Relaxed structures: amorphous Ge21Te50Se29

A learned potential made each cell by melting and quenching, and DFT then relaxed it at 0 K.

A cell of the glass, with its volume free (21 Ge, 29 Se and 50 Te atoms), relaxed in r2SCAN+rVV10:
100
Lattice="14.9575 0 0 0 14.9575 0 0 0 14.9575" pbc="T T T"
Te 12.839 5.887 0.154
Se 13.709 0.262 0.491
Te 3.38 10.502 0.508
Ge 9.496 12.914 0.467
Te 9.368 10.476 1.296
Te 5.999 10.848 1.368
Te 7.659 3.1 1.477
Te 3.933 7.144 1.487
Ge 6.331 8.223 1.547
Te 12.838 12.688 1.481
Te 1.776 13.593 1.79
Se 9.924 6.669 1.875
Te 14.821 8.224 1.876
Te 2.396 1.598 2.152
Se 9.701 14.456 2.293
Te 5.475 0.154 2.543
Ge 9.725 4.355 2.584
Se 11.813 3.146 2.841
Te 1.512 10.366 2.826
Te 11.739 10.514 3.144
Te 3.671 4.134 3.323
Te 8.111 7.609 3.408
Ge 3.757 13.41 3.589
Ge 7.667 14.162 3.605
Te 14.238 13.701 3.666
Te 0.869 5.489 3.776
Te 13.519 7.204 4.114
Te 5.059 9.008 4.698
Ge 2.183 1.406 4.759
Te 14.207 11.203 4.842
Se 8.091 1.083 5.026
Te 9.092 4.541 5.125
Te 7.883 12.014 5.131
Ge 11.426 3.367 5.201
Te 10.664 12.845 5.197
Se 14.873 1.787 5.426
Te 4.701 11.65 5.414
Se 2.536 14.155 5.542
Se 3.846 2.891 5.569
Ge 0.146 4.109 5.929
Te 3.037 7.592 5.895
Te 10.468 7.661 6.129
Se 12.862 4.896 6.38
Ge 9.713 0.084 6.451
Se 11.682 1.463 6.613
Te 6.081 5.288 6.612
Se 8.44 8.823 7.131
Te 12.495 9.475 7.101
Te 10.928 11.591 7.833
Te 0.077 14.053 8.247
Te 1.296 4.391 8.267
Te 4.255 6.803 8.271
Se 4.777 1.861 8.453
Ge 6.435 3.534 8.483
Se 8.667 2.735 8.613
Te 5.298 10.345 8.623
Ge 8.472 0.35 8.659
Te 0.314 11.357 8.717
Te 6.019 14.501 8.888
Se 9.531 5.762 9.245
Ge 9.096 8.093 9.29
Te 1.846 8.398 9.507
Te 14.417 2.858 9.705
Te 7.461 11.747 9.65
Te 2.124 14.893 10.021
Te 11.192 9.378 10.184
Te 3.37 11.317 10.448
Se 5.835 4.726 10.488
Te 9.772 14.139 10.639
Ge 7.897 5.779 10.977
Te 13.288 6.565 10.959
Se 7.523 8.183 11.091
Te 13.99 10.96 11.176
Se 13.226 0.033 11.495
Ge 14.698 4.522 11.69
Se 2.129 4.89 11.693
Ge 2.161 7.254 11.804
Te 5.473 12.175 12.102
Ge 0.536 14.528 12.077
Se 6.98 1.75 12.259
Se 4.395 7.84 12.34
Te 3.749 0.957 12.732
Ge 8.777 0.316 12.795
Te 10.124 9.022 12.796
Se 8.971 4.905 12.91
Te 0.974 12.054 12.887
Ge 13.631 7.587 13.292
Ge 12.234 0.007 13.675
Se 1.347 1.143 13.667
Se 0.975 8.162 13.665
Se 11.172 12.817 13.662
Se 10.492 1.623 13.799
Se 12.463 9.601 13.781
Ge 7.261 3.547 13.873
Se 4.938 4.158 13.852
Te 14.225 3.678 14.139
Ge 5.058 6.51 14.196
Te 3.782 13.34 14.187
Se 7.608 13.735 14.221
Se 7.273 7.285 14.533

A cell of the glass, with its volume free (21 Ge, 29 Se and 50 Te atoms), relaxed in r2SCAN+rVV10:
100
Lattice="15.0462 0 0 0 15.0462 0 0 0 15.0462" pbc="T T T"
Ge 10.101 11.518 0.048
Te 13.788 10.652 0.079
Se 8.007 8.269 0.508
Te 6.426 13.106 0.535
Te 3.809 9.491 0.816
Te 11.457 9.476 1.044
Ge 6.511 6.611 1.35
Te 7.346 0.842 1.608
Te 5.451 2.862 1.58
Te 0.882 2.541 1.683
Te 0.999 7.401 1.715
Se 8.599 12.431 1.741
Te 0.501 10.191 2.135
Te 7.607 4.446 2.352
Te 4.708 12.4 2.674
Te 0.973 13.552 2.696
Te 11.936 4.503 3.001
Se 5.115 7.57 3.054
Se 10.915 0.755 3.295
Te 11.833 12.087 3.341
Se 10.064 6.262 3.407
Te 2.286 3.918 3.624
Te 3.97 14.89 3.645
Te 8.904 9.319 3.945
Ge 0.413 7.291 4.229
Te 14.745 0.278 4.438
Te 12.986 7.988 4.614
Ge 12.293 14.322 4.596
Ge 11.206 2.655 4.665
Ge 6.712 8.179 4.718
Te 6.457 0.514 4.764
Se 0.517 5.067 5.084
Ge 12.796 10.517 5.205
Se 2.121 8.624 5.264
Se 9.07 3.204 5.578
Ge 9.345 5.595 5.627
Se 5.365 9.855 5.709
Se 14.79 11.605 5.804
Te 7.993 12.706 5.829
Se 7.107 6.261 6.109
Ge 9.233 10.447 6.348
Te 13.055 2.671 6.665
Se 11.112 14.241 6.69
Te 4.756 3.424 6.911
Ge 0.767 9.74 6.852
Ge 5.248 0.824 7.047
Se 11.456 10.444 7.169
Te 3.027 14.45 7.198
Se 10.927 6.099 7.271
Te 2.188 3.031 7.919
Ge 6.149 9.699 7.943
Ge 12.594 0.41 8.029
Se 14.337 8.294 8.038
Ge 10.751 3.805 8.179
Se 8.432 9.144 8.155
Ge 7.409 13.173 8.321
Se 14.445 14.067 8.416
Se 1.923 10.767 8.654
Se 6.84 0.392 8.782
Te 4.639 7.802 8.797
Te 1.633 5.479 9.106
Se 5.627 11.732 9.067
Te 7.317 4.107 9.517
Se 9.381 12.859 9.635
Ge 0.297 9.489 9.854
Se 11.307 0.82 9.977
Te 2.846 14.173 9.988
Se 12.391 4.669 10.106
Ge 0.343 14.98 10.405
Se 0.034 2.324 10.479
Te 3.374 2.207 10.795
Se 9.25 7.172 10.862
Ge 12.758 2.365 11.041
Se 1.545 7.907 11.201
Se 13.838 10.706 11.158
Ge 7.14 6.089 11.268
Se 9.01 3.347 11.36
Te 3.218 4.942 11.364
Te 5.51 8.115 11.376
Ge 10.479 5.27 11.517
Ge 8.53 12.96 11.886
Te 5.964 13.456 11.933
Te 12.657 8.531 12.042
Se 14.453 13.899 12.226
Te 6.565 1.042 12.566
Te 9.086 10.588 12.869
Te 15.028 7.762 13.252
Te 6.961 4.61 13.431
Te 3.907 1.923 13.592
Te 12.259 2.259 13.565
Te 3.05 10.887 13.577
Te 9.427 14.792 13.551
Te 13.748 4.645 13.782
Te 11.245 6.115 13.806
Te 3.136 13.732 13.968
Te 1.555 3.731 14.324
Te 11.759 13.313 14.3
Te 6.211 9.909 14.485
Te 4.826 5.994 14.552
Te 0.523 14.192 14.771

A cell of the glass, with its volume free (21 Ge, 29 Se and 50 Te atoms), relaxed in r2SCAN+rVV10:
100
Lattice="15.1753 0 0 0 15.1753 0 0 0 15.1753" pbc="T T T"
Ge 11.897 12.912 0.018
Se 12.794 3.253 0.295
Te 0.623 9.154 0.292
Se 11.102 15.064 0.612
Ge 5.297 1.045 0.79
Ge 3.091 9.673 0.94
Se 5 3.406 1.08
Te 1.422 4.102 1.581
Se 3.144 11.963 1.624
Se 11.619 11.253 1.673
Te 9.241 3.869 1.882
Se 10.045 8.06 1.969
Te 6.309 6.418 2.24
Te 6.942 10.55 2.298
Se 5.475 14.887 2.692
Ge 8.837 6.234 2.941
Se 3.202 8.543 3.042
Te 0.151 2.236 3.174
Te 12.677 5.498 3.187
Ge 5.566 8.653 3.357
Ge 12.618 12.184 3.609
Se 13.477 14.402 3.803
Te 10.289 2.454 4.021
Te 7.265 1.302 4.238
Te 13.231 7.993 4.225
Se 14.623 11.015 4.202
Te 6.82 12.226 4.437
Te 3.443 3.388 4.502
Ge 14.338 4.11 4.677
Te 2.085 14.26 4.929
Te 10.457 12.302 5.02
Ge 14.951 13.161 5.235
Te 5.19 5.372 5.267
Te 9.878 9.127 5.435
Te 9.059 6.442 5.527
Te 4.812 1.247 5.719
Te 1.057 5.563 5.701
Se 5.745 8.646 5.733
Ge 7.516 10.241 6.028
Te 8.494 3.113 6.15
Te 3.733 12.508 6.353
Te 12.948 2.894 6.6
Te 14.155 7.139 6.661
Ge 11.502 13.288 7.194
Te 8.008 14.399 7.201
Te 10.44 0.555 7.309
Te 14.034 12.834 7.697
Te 1.006 1.442 7.828
Te 4.396 4.855 7.9
Te 1.016 9.785 7.982
Te 5.861 2.509 8.067
Te 3.209 8.093 8.238
Te 11.03 5.897 8.353
Te 6.675 10.786 8.501
Te 2.206 12.222 8.631
Te 14.524 3.572 8.72
Se 10.679 11.962 9.017
Ge 8.403 12.651 9.083
Te 8.524 5.707 9.511
Te 12.419 8.855 9.568
Te 2.427 0.694 9.984
Te 8.649 3.103 10.305
Te 13.258 14.969 10.357
Te 12.745 6.225 10.513
Se 1.937 4.886 10.599
Ge 3.041 6.993 10.608
Te 9.539 9.306 11.043
Se 8.027 13.776 11.185
Te 13.523 10.741 11.259
Se 4.642 12.813 11.256
Te 0.499 14.265 11.357
Se 5.186 6.858 11.559
Se 1.596 8.468 11.82
Te 12.46 1.848 12.06
Se 4.721 3.028 12.278
Ge 4.727 9.221 12.296
Ge 6.626 12.342 12.466
Ge 11.335 10.329 12.636
Ge 2.653 4.089 12.721
Te 2.866 11.85 12.819
Te 9.568 3.513 12.893
Te 7.496 9.876 12.921
Se 0.865 2.555 13.119
Se 10.374 12.324 13.496
Se 14.288 6.007 13.708
Se 7.724 5.08 13.785
Ge 1.148 7.241 13.809
Se 12.263 8.687 14.127
Ge 6.161 3.322 14.191
Se 2.913 5.752 14.448
Se 14.153 12.987 14.372
Ge 12.769 1.068 14.525
Se 7.21 1.216 14.488
Ge 14.964 3.965 14.734
Te 10.387 7.123 14.74
Se 6.344 12.933 14.75
Te 3.135 0.295 14.752
Se 4.79 8.744 14.797
Ge 3.941 13.049 14.857
Se 14.761 15.106 15.168

A cell of the glass, with its volume free (21 Ge, 29 Se and 50 Te atoms), relaxed in r2SCAN+rVV10:
100
Lattice="14.9827 0 0 0 14.9827 0 0 0 14.9827" pbc="T T T"
Se 1.935 13.23 0.143
Se 9.27 12.245 0.187
Se 13.241 12.214 0.319
Te 6.021 13.956 0.29
Ge 13.109 14.571 0.289
Se 10.848 0.191 0.428
Te 4.546 4.456 0.363
Se 1.408 7.392 0.722
Se 13.111 4.316 0.851
Ge 2.013 5.105 0.859
Ge 11.222 11.871 1.559
Se 2.929 1.325 1.737
Te 8.958 3.083 1.715
Te 4.78 10.133 1.738
Te 10.875 5.529 1.816
Ge 1.269 14.607 2.001
Se 14.128 0.673 2.152
Te 6.461 1.319 2.252
Ge 11.305 1.703 2.421
Se 11.657 9.635 2.365
Ge 5.349 12.558 2.483
Te 8.129 6.89 2.669
Se 1.498 4.162 2.989
Ge 14.137 4.634 2.962
Ge 0.951 7.84 3.022
Se 0.619 10.177 3.024
Ge 7.821 4.559 3.646
Se 13.937 6.853 3.829
Se 7.255 12.684 3.812
Ge 11.089 12.977 3.779
Te 5.405 3.553 3.88
Ge 13.391 10.325 3.95
Se 1.389 13.431 4.02
Ge 4.521 9.426 4.219
Ge 3.729 13.177 4.239
Te 3.164 7.204 4.295
Se 13.37 12.68 4.387
Te 10.255 0.289 4.473
Te 12.861 3.21 4.666
Ge 6.997 14.98 4.787
Se 9.955 11.266 4.988
Te 6.684 8.454 5.412
Se 4.543 14.928 5.55
Se 3.723 11.194 5.615
Te 9.028 3.938 5.863
Te 1.682 2.112 6.242
Te 9.922 6.538 6.26
Te 13.113 9.257 6.361
Te 5.011 4.545 6.591
Te 14.633 3.881 6.794
Te 0.363 14.855 7.133
Te 14.927 11.183 7.204
Ge 9.908 12.09 7.199
Se 7.754 13.079 7.449
Te 1.593 7.266 7.663
Te 5.434 9.216 7.792
Se 11.658 13.602 7.769
Te 6.435 2.641 7.977
Te 11.782 5.779 8.14
Te 10.028 9.712 8.278
Se 10.834 2.136 8.846
Te 4.249 13.678 8.761
Te 4.555 6.788 8.932
Te 1.222 9.648 9.147
Te 4.321 1.439 9.312
Te 0.556 5.459 9.517
Ge 10.502 14.828 9.451
Te 0.833 0.144 9.811
Te 8.096 13.947 9.821
Se 6.922 6.078 9.937
Te 7.802 9.625 10.01
Te 12.546 8.699 10.137
Se 14.275 2.112 10.335
Te 10.415 5.806 10.541
Ge 10.2 3.215 10.881
Se 4.004 4.287 11.245
Te 3.597 12.828 11.334
Se 8.083 2.287 11.534
Te 0.216 11.83 11.461
Te 4.946 9.248 11.555
Te 12.54 11.029 11.561
Se 11.362 14.37 11.609
Ge 12.863 1.184 11.996
Ge 5.964 5.442 11.961
Te 13.886 6.848 11.991
Te 1.563 7.785 11.996
Te 9.517 9.379 12.33
Se 3.803 1.066 12.818
Se 11.718 3.1 12.751
Te 5.66 11.704 12.875
Ge 3.292 3.35 13.329
Te 7.599 3.994 13.365
Te 1.176 10.11 13.447
Se 14.464 0.325 13.468
Te 5.237 7.35 13.621
Te 0.815 3.883 13.898
Te 10.494 6.894 14.314
Te 12.892 8.189 14.357
Te 8.119 10.023 14.644
Ge 3.577 14.947 14.904

A cell of the glass, with its volume free (21 Ge, 29 Se and 50 Te atoms), relaxed in r2SCAN+rVV10:
100
Lattice="15.0614 0 0 0 15.0614 0 0 0 15.0614" pbc="T T T"
Te 13.752 11.36 0.049
Se 7.862 12.735 0.028
Te 9.94 7.114 0.442
Te 11.083 12.156 0.538
Ge 11.614 5.132 0.787
Te 6.933 8.851 1.002
Se 0.998 13.933 0.952
Te 10.228 2.963 1.064
Ge 2.149 0.923 1.274
Te 0.547 2.979 1.392
Te 7.2 0.094 1.48
Te 3.041 10.221 1.516
Ge 6.847 11.365 1.602
Te 12.152 1.141 1.812
Se 4.576 12.145 1.996
Ge 13.305 7.9 2.055
Se 13.149 5.561 2.553
Te 4.096 4.617 2.76
Se 11.377 9.164 2.785
Te 1.942 6.365 2.888
Te 6.991 2.558 3.025
Se 3.428 0.601 3.239
Se 14.92 9.065 3.361
Se 13.084 12.65 3.396
Se 8.821 6.311 3.749
Se 8.047 11.628 3.652
Ge 7.597 13.961 3.776
Te 0.305 2.846 4.129
Ge 13.011 10.343 4.082
Ge 2.933 2.732 4.195
Se 9.635 14.895 4.554
Ge 8.849 2.083 4.789
Te 4.11 9.583 4.807
Te 14.799 13.898 4.866
Se 10.983 3.201 4.977
Te 6.523 6.327 4.964
Te 2.115 11.598 4.969
Se 5.812 14.294 5.338
Ge 10.214 5.385 5.463
Te 1.373 5.982 5.572
Se 12.249 6.618 5.645
Te 12.713 0.03 6.344
Se 9.182 9.275 6.303
Ge 2.822 7.974 6.404
Se 12.778 10.335 6.449
Te 3.888 2.648 6.593
Ge 11.35 8.456 6.841
Se 7.856 2.361 6.924
Ge 7.863 7.387 6.926
Ge 7.139 0.116 7.11
Te 2.337 0.421 7.29
Ge 2.181 11.303 7.527
Se 9.188 5.509 7.607
Se 8.964 13.735 7.644
Te 4.551 6.407 7.689
Se 1.306 9.092 7.897
Te 4.507 11.785 8.52
Se 0.606 12.734 8.583
Te 14.391 3.366 8.703
Se 6.35 7.922 8.695
Te 13.379 0.763 8.848
Se 6.054 0.192 9.222
Te 11.725 12.226 9.207
Te 11.501 7.983 9.355
Se 2.545 0.762 9.771
Te 2.048 6.722 9.773
Se 8.074 10.464 9.825
Ge 8.148 14.212 9.822
Ge 10.43 10.177 10.166
Ge 1.156 2.628 10.356
Te 7.387 4.215 10.509
Te 9.68 1.058 10.724
Ge 1.153 11.98 10.803
Te 14.574 6.489 10.982
Te 3.574 10.953 10.957
Te 2.89 4.447 11.171
Se 14.808 10.106 11.303
Te 7.827 12.292 11.581
Te 12.205 13.462 11.618
Te 9.379 5.576 11.935
Se 0.653 13.774 12.289
Te 5.463 7.207 12.459
Te 12.536 2.556 12.613
Te 6.336 2.909 12.614
Te 10.979 9.66 12.626
Ge 13.101 11.19 12.576
Te 0.123 2.079 12.814
Ge 0.641 5.119 12.974
Te 8.432 0.964 13.12
Te 12.881 5.394 13.52
Te 5.915 9.657 13.588
Te 4.477 14.111 13.669
Ge 2.099 13.118 14.067
Te 3.557 1.573 14.218
Se 2.104 10.748 14.159
Se 4.262 5.96 14.334
Te 8.195 5.246 14.443
Te 1.89 7.054 14.519
Te 13.846 8.073 14.56
Te 11.608 14.673 14.589

A cell of the glass, with its volume free (21 Ge, 29 Se and 50 Te atoms), relaxed in r2SCAN+rVV10:
100
Lattice="14.9467 0 0 0 14.9467 0 0 0 14.9467" pbc="T T T"
Te 5.984 7.411 0.036
Te 6.387 14.022 0.034
Te 13.66 7.285 0.09
Te 3.158 10.275 0.332
Se 8.725 2.282 0.442
Te 6.298 1.614 1.133
Te 13.781 3.101 1.166
Se 10.927 14.07 1.19
Te 9.956 6.096 1.429
Se 0.123 9.037 1.548
Te 1.012 0.918 1.562
Se 3.64 4.572 1.874
Te 2.188 6.763 2.029
Ge 9.979 1.111 2.061
Ge 7.685 7.325 2.144
Te 6.039 10.623 2.262
Te 3.582 0.66 2.705
Te 7.033 13.176 2.73
Te 12.668 13.6 2.986
Te 11.425 9.416 3.131
Te 11.758 2.704 3.197
Te 3.271 11.172 3.418
Ge 2.973 3.065 3.588
Ge 13.885 8.568 3.588
Te 6.607 5.466 3.741
Te 9.566 4.652 3.803
Te 8.246 9.566 3.751
Se 0.816 12.519 3.949
Se 8.873 0.37 4.041
Te 0.405 2.856 3.999
Te 13.082 6.167 4.191
Ge 11.455 11.715 4.395
Te 4.68 7.375 4.512
Te 7.667 2.426 5.028
Se 0.547 8.929 5.353
Te 9.09 11.915 5.425
Te 4.477 12.696 5.449
Te 0.373 5.294 5.496
Se 3.987 3.665 5.698
Ge 0.019 11.221 5.694
Te 1.814 0.104 6.098
Se 10.116 7.497 6.411
Se 12.715 11.458 6.408
Te 13.999 0.33 6.619
Te 6.658 0.617 6.886
Se 10.844 0.594 7.104
Ge 5.112 7.347 7.108
Se 11.825 4.111 7.163
Ge 3.795 10.901 7.247
Ge 2.73 2.409 7.286
Te 6.407 9.57 7.677
Se 6.757 5.744 7.751
Ge 8.201 7.666 7.767
Se 1.149 11.405 7.873
Ge 11.381 6.28 8.093
Te 2.682 7.069 8.051
Se 0.836 3.437 8.312
Te 13.583 7.713 8.305
Ge 2.082 13.61 8.32
Ge 8.775 0.372 8.374
Ge 11.212 2.358 8.664
Te 4.599 13.097 8.74
Se 4.178 2.263 9.189
Ge 13.882 14.878 9.209
Se 8.6 13.138 9.288
Se 9.076 2.313 9.739
Te 12.628 12.667 9.757
Ge 9.033 7.915 10.016
Ge 2.365 3.521 10.127
Se 10.245 5.855 10.157
Se 10.437 9.829 10.204
Se 1.118 14.68 10.175
Se 12.939 1.857 10.27
Te 2.909 6.104 10.621
Te 13.661 8.025 11.015
Se 7.08 8.167 11.313
Te 2.127 10.794 11.275
Te 6.291 4.435 11.456
Te 14.641 5.516 11.608
Ge 8.434 13.682 11.628
Te 3.985 12.877 11.76
Te 6.385 0.246 11.954
Se 1.353 2.59 12.096
Ge 12.187 13.33 12.237
Ge 9.957 10.37 12.486
Se 10.336 14.791 12.547
Se 7.938 11.594 12.688
Te 3.707 9.172 12.764
Te 8.502 4.695 13.015
Te 12.209 5.186 13.085
Te 3.528 1.861 13.226
Ge 7.949 7.248 13.307
Se 11.927 11.281 13.442
Te 4.575 4.402 13.603
Te 14.088 14.557 13.571
Se 12.409 2.802 13.959
Se 9.893 8.481 13.963
Te 1.125 5.971 14.466
Te 0.37 12.224 14.461
Te 3.057 13.07 14.56
